Relaxed structures from a DFT study of SiHN(CH3)2 adsorbed on Mo(110)

They can include metastable forms and reference structures, such as a clean host or a free molecule. Learned potentials proposed many of the starting structures, and made any amorphous part.

A slab (C2H7Mo64NSi), relaxed in rev-vdW-DF2 with the first 32 atoms held:
75
Lattice="10.9074 0 0 -3.6358 10.2836 0 0 0 25" pbc="T T F"
Mo 0 0 6
Mo 2.727 0 6
Mo 5.454 0 6
Mo 8.181 0 6
Mo -0.909 2.571 6
Mo 1.818 2.571 6
Mo 4.545 2.571 6
Mo 7.272 2.571 6
Mo -1.818 5.142 6
Mo 0.909 5.142 6
Mo 3.636 5.142 6
Mo 6.363 5.142 6
Mo -2.727 7.713 6
Mo 0 7.713 6
Mo 2.727 7.713 6
Mo 5.454 7.713 6
Mo 0.909 1.285 8.226
Mo 3.636 1.285 8.226
Mo 6.363 1.285 8.226
Mo 9.089 1.285 8.226
Mo 0 3.856 8.226
Mo 2.727 3.856 8.226
Mo 5.454 3.856 8.226
Mo 8.181 3.856 8.226
Mo -0.909 6.427 8.226
Mo 1.818 6.427 8.226
Mo 4.545 6.427 8.226
Mo 7.272 6.427 8.226
Mo -1.818 8.998 8.226
Mo 0.909 8.998 8.226
Mo 3.636 8.998 8.226
Mo 6.363 8.998 8.226
Mo 4.566 2.586 10.437
Mo 8.174 7.692 10.446
Mo 2.719 0.011 10.46
Mo 5.454 0.001 10.466
Mo 8.18 0.002 10.454
Mo -0.897 2.563 10.464
Mo 1.831 2.568 10.473
Mo 7.275 2.57 10.457
Mo -1.815 5.14 10.46
Mo 0.907 5.143 10.457
Mo 3.632 5.143 10.469
Mo 6.366 5.144 10.471
Mo -0.005 7.718 10.464
Mo 2.72 7.719 10.464
Mo 5.45 7.714 10.469
Mo -3.627 10.277 10.473
Mo 3.678 1.307 12.622
Mo 6.383 1.28 12.602
Mo 9.059 1.288 12.601
Mo -0.011 3.885 12.601
Mo 2.723 3.871 12.597
Mo 5.453 3.853 12.596
Mo 8.177 3.858 12.6
Mo -0.903 6.406 12.604
Mo 1.81 6.438 12.604
Mo 4.546 6.423 12.603
Mo 7.267 6.418 12.599
Mo -1.814 8.943 12.634
Mo 0.944 8.982 12.627
Mo 3.63 8.998 12.608
Mo 6.334 8.993 12.582
Mo 0.828 1.337 12.709
Si 2.458 0.303 14.492
H -1.888 9.1 14.538
N 0.948 1.189 15.061
H 6.987 9.754 15.276
H 2.068 2.969 15.353
C -0.128 0.451 15.749
H 9.838 1.023 15.693
H 0.313 3.12 15.674
C 1.19 2.459 15.776
H 0.131 0.297 16.813
H 1.371 2.266 16.849

A slab (C2H7Mo64NSi), relaxed in rev-vdW-DF2 with the first 32 atoms held:
75
Lattice="10.9074 0 0 -3.6358 10.2836 0 0 0 25" pbc="T T F"
Mo 0 0 6
Mo 2.727 0 6
Mo 5.454 0 6
Mo 8.181 0 6
Mo -0.909 2.571 6
Mo 1.818 2.571 6
Mo 4.545 2.571 6
Mo 7.272 2.571 6
Mo -1.818 5.142 6
Mo 0.909 5.142 6
Mo 3.636 5.142 6
Mo 6.363 5.142 6
Mo -2.727 7.713 6
Mo 0 7.713 6
Mo 2.727 7.713 6
Mo 5.454 7.713 6
Mo 0.909 1.285 8.226
Mo 3.636 1.285 8.226
Mo 6.363 1.285 8.226
Mo 9.089 1.285 8.226
Mo 0 3.856 8.226
Mo 2.727 3.856 8.226
Mo 5.454 3.856 8.226
Mo 8.181 3.856 8.226
Mo -0.909 6.427 8.226
Mo 1.818 6.427 8.226
Mo 4.545 6.427 8.226
Mo 7.272 6.427 8.226
Mo -1.818 8.998 8.226
Mo 0.909 8.998 8.226
Mo 3.636 8.998 8.226
Mo 6.363 8.998 8.226
Mo 4.549 2.577 10.434
Mo 6.381 5.168 10.43
Mo -0.924 10.263 10.442
Mo 5.449 0.005 10.469
Mo 8.172 0.008 10.467
Mo 10.9 0.003 10.467
Mo -0.906 2.572 10.457
Mo 1.825 2.568 10.469
Mo 7.274 2.573 10.472
Mo -1.813 5.139 10.464
Mo 0.919 5.136 10.467
Mo 3.637 5.145 10.472
Mo -2.723 7.718 10.467
Mo 0.006 7.706 10.467
Mo 2.727 7.716 10.457
Mo 5.449 7.717 10.464
Mo 3.61 1.248 12.633
Mo 0.872 1.293 12.6
Mo 6.387 1.294 12.648
Mo 9.089 1.29 12.614
Mo 8.197 3.843 12.606
Mo 0.018 3.854 12.608
Mo 2.727 3.884 12.648
Mo 5.473 3.884 12.611
Mo -0.914 6.427 12.6
Mo 1.822 6.429 12.614
Mo 4.527 6.439 12.606
Mo 7.267 6.42 12.595
Mo -1.827 8.985 12.592
Mo 0.929 8.965 12.6
Mo 3.628 9.014 12.609
Mo 6.365 8.993 12.6
H 3.567 1.208 14.47
Si 4.556 2.585 14.487
H 5.81 4.395 16.104
N 4.611 2.666 16.199
H 3.427 0.96 16.566
C 5.355 3.733 16.854
C 3.972 1.738 17.117
H 6.16 3.319 17.487
H 4.689 4.338 17.495
H 4.722 1.245 17.761
H 3.255 2.266 17.771

A slab (C2H7Mo64NSi), relaxed in rev-vdW-DF2 with the first 32 atoms held:
75
Lattice="10.9074 0 0 -3.6358 10.2836 0 0 0 25" pbc="T T F"
Mo 0 0 6
Mo 2.727 0 6
Mo 5.454 0 6
Mo 8.181 0 6
Mo -0.909 2.571 6
Mo 1.818 2.571 6
Mo 4.545 2.571 6
Mo 7.272 2.571 6
Mo -1.818 5.142 6
Mo 0.909 5.142 6
Mo 3.636 5.142 6
Mo 6.363 5.142 6
Mo -2.727 7.713 6
Mo 0 7.713 6
Mo 2.727 7.713 6
Mo 5.454 7.713 6
Mo 0.909 1.285 8.226
Mo 3.636 1.285 8.226
Mo 6.363 1.285 8.226
Mo 9.089 1.285 8.226
Mo 0 3.856 8.226
Mo 2.727 3.856 8.226
Mo 5.454 3.856 8.226
Mo 8.181 3.856 8.226
Mo -0.909 6.427 8.226
Mo 1.818 6.427 8.226
Mo 4.545 6.427 8.226
Mo 7.272 6.427 8.226
Mo -1.818 8.998 8.226
Mo 0.909 8.998 8.226
Mo 3.636 8.998 8.226
Mo 6.363 8.998 8.226
Mo -1.796 5.158 10.441
Mo 2.725 0.002 10.47
Mo 8.165 0.013 10.472
Mo 10.902 0.002 10.46
Mo 1.816 2.573 10.455
Mo 4.558 2.558 10.48
Mo 7.262 2.579 10.464
Mo 9.996 2.572 10.465
Mo 0.912 5.139 10.456
Mo 3.638 5.14 10.455
Mo 6.383 5.145 10.467
Mo 0.002 7.714 10.47
Mo 2.73 7.713 10.458
Mo 5.452 7.712 10.455
Mo 8.178 7.713 10.472
Mo 1.813 10.27 10.454
Mo 0.893 1.281 12.605
Mo 3.611 1.276 12.586
Mo 9.11 1.271 12.609
Mo 0.032 3.849 12.609
Mo 2.683 3.865 12.615
Mo 5.347 3.903 12.645
Mo 8.234 3.857 12.627
Mo -0.912 6.429 12.593
Mo 1.82 6.425 12.599
Mo 4.532 6.445 12.608
Mo 7.267 6.446 12.598
Mo -1.82 8.994 12.606
Mo 0.9 8.979 12.592
Mo 3.639 8.966 12.598
Mo 6.358 9.008 12.602
Mo 6.376 1.23 12.706
Si 6.907 3.095 14.518
H 5.378 3.771 14.548
N 6.362 1.413 15.016
H 4.28 1.851 15.132
H 8.37 0.804 15.374
H 4.745 0.186 15.617
H 3.503 9.823 15.645
C 5.04 1.247 15.655
C 7.358 0.615 15.762
H 5.073 1.573 16.711
H 7.329 0.876 16.836

A slab (C2H7Mo64NSi), relaxed in rev-vdW-DF2 with the first 32 atoms held:
75
Lattice="10.9074 0 0 -3.6358 10.2836 0 0 0 25" pbc="T T F"
Mo 0 0 6
Mo 2.727 0 6
Mo 5.454 0 6
Mo 8.181 0 6
Mo -0.909 2.571 6
Mo 1.818 2.571 6
Mo 4.545 2.571 6
Mo 7.272 2.571 6
Mo -1.818 5.142 6
Mo 0.909 5.142 6
Mo 3.636 5.142 6
Mo 6.363 5.142 6
Mo -2.727 7.713 6
Mo 0 7.713 6
Mo 2.727 7.713 6
Mo 5.454 7.713 6
Mo 0.909 1.285 8.226
Mo 3.636 1.285 8.226
Mo 6.363 1.285 8.226
Mo 9.089 1.285 8.226
Mo 0 3.856 8.226
Mo 2.727 3.856 8.226
Mo 5.454 3.856 8.226
Mo 8.181 3.856 8.226
Mo -0.909 6.427 8.226
Mo 1.818 6.427 8.226
Mo 4.545 6.427 8.226
Mo 7.272 6.427 8.226
Mo -1.818 8.998 8.226
Mo 0.909 8.998 8.226
Mo 3.636 8.998 8.226
Mo 6.363 8.998 8.226
Mo 0.019 0.025 10.43
Mo 3.621 5.121 10.441
Mo 5.456 7.719 10.434
Mo 8.183 0.004 10.472
Mo 1.821 2.576 10.467
Mo 4.551 2.565 10.467
Mo 7.272 2.574 10.457
Mo 9.994 2.575 10.464
Mo 0.901 5.144 10.466
Mo 6.357 5.146 10.469
Mo 9.081 5.149 10.466
Mo -2.726 7.714 10.473
Mo 0.003 7.714 10.457
Mo 2.733 7.71 10.468
Mo -0.904 10.281 10.463
Mo 1.829 10.278 10.467
Mo 0.903 1.279 12.595
Mo 3.63 1.286 12.6
Mo 6.367 1.287 12.615
Mo 9.072 1.295 12.606
Mo 2.717 3.844 12.592
Mo 5.473 3.824 12.601
Mo 0.002 3.851 12.6
Mo 8.172 3.874 12.608
Mo -0.909 6.433 12.614
Mo 1.781 6.435 12.599
Mo 4.519 6.391 12.633
Mo 7.3 6.439 12.643
Mo -1.801 8.987 12.607
Mo 0.924 8.996 12.609
Mo 6.386 9.024 12.612
Mo 3.631 9.021 12.652
H 4.619 6.266 14.465
Si 5.4 7.772 14.487
H 6.574 9.63 16.113
N 5.407 7.879 16.198
H 4.229 6.166 16.553
C 6.102 8.974 16.859
C 4.742 6.962 17.109
H 6.891 8.589 17.531
H 5.4 9.579 17.461
H 3.992 7.495 17.721
H 5.471 6.493 17.795

A slab (C2H7Mo64NSi), relaxed in rev-vdW-DF2 with the first 32 atoms held:
75
Lattice="10.9074 0 0 -3.6358 10.2836 0 0 0 25" pbc="T T F"
Mo 0 0 6
Mo 2.727 0 6
Mo 5.454 0 6
Mo 8.181 0 6
Mo -0.909 2.571 6
Mo 1.818 2.571 6
Mo 4.545 2.571 6
Mo 7.272 2.571 6
Mo -1.818 5.142 6
Mo 0.909 5.142 6
Mo 3.636 5.142 6
Mo 6.363 5.142 6
Mo -2.727 7.713 6
Mo 0 7.713 6
Mo 2.727 7.713 6
Mo 5.454 7.713 6
Mo 0.909 1.285 8.226
Mo 3.636 1.285 8.226
Mo 6.363 1.285 8.226
Mo 9.089 1.285 8.226
Mo 0 3.856 8.226
Mo 2.727 3.856 8.226
Mo 5.454 3.856 8.226
Mo 8.181 3.856 8.226
Mo -0.909 6.427 8.226
Mo 1.818 6.427 8.226
Mo 4.545 6.427 8.226
Mo 7.272 6.427 8.226
Mo -1.818 8.998 8.226
Mo 0.909 8.998 8.226
Mo 3.636 8.998 8.226
Mo 6.363 8.998 8.226
Mo 2.751 0.019 10.434
Mo 6.351 5.111 10.429
Mo 0.01 0.01 10.461
Mo 1.813 2.576 10.471
Mo 4.546 2.57 10.46
Mo 7.277 2.565 10.459
Mo 9.994 2.572 10.459
Mo -1.818 5.143 10.464
Mo 3.63 5.146 10.471
Mo 0.898 5.15 10.475
Mo -0.001 7.713 10.463
Mo 2.725 7.717 10.46
Mo 5.45 7.7 10.464
Mo 8.172 7.72 10.457
Mo 1.825 10.281 10.46
Mo 4.557 10.276 10.477
Mo 0.89 1.305 12.602
Mo 3.628 1.283 12.59
Mo 6.35 1.293 12.598
Mo 9.085 1.309 12.621
Mo 2.744 3.844 12.611
Mo 8.203 3.833 12.615
Mo -0.014 3.883 12.607
Mo 5.453 3.865 12.587
Mo 1.788 6.433 12.607
Mo 4.524 6.439 12.604
Mo 7.257 6.36 12.574
Mo -1.76 9.037 12.57
Mo 0.937 8.986 12.615
Mo 3.614 8.996 12.621
Mo -0.933 6.445 12.672
Mo 6.318 9.037 12.716
Si 7.817 7.944 14.433
H 6.393 8.968 14.544
H -1.301 6.439 15.872
N 8.071 7.862 16.128
C -1.784 7.019 16.674
H 6.597 9.274 16.651
C 7.373 8.658 17.123
H -1.008 7.628 17.174
H -2.197 6.308 17.411
H -2.832 9.328 17.653
H 6.892 8.007 17.875
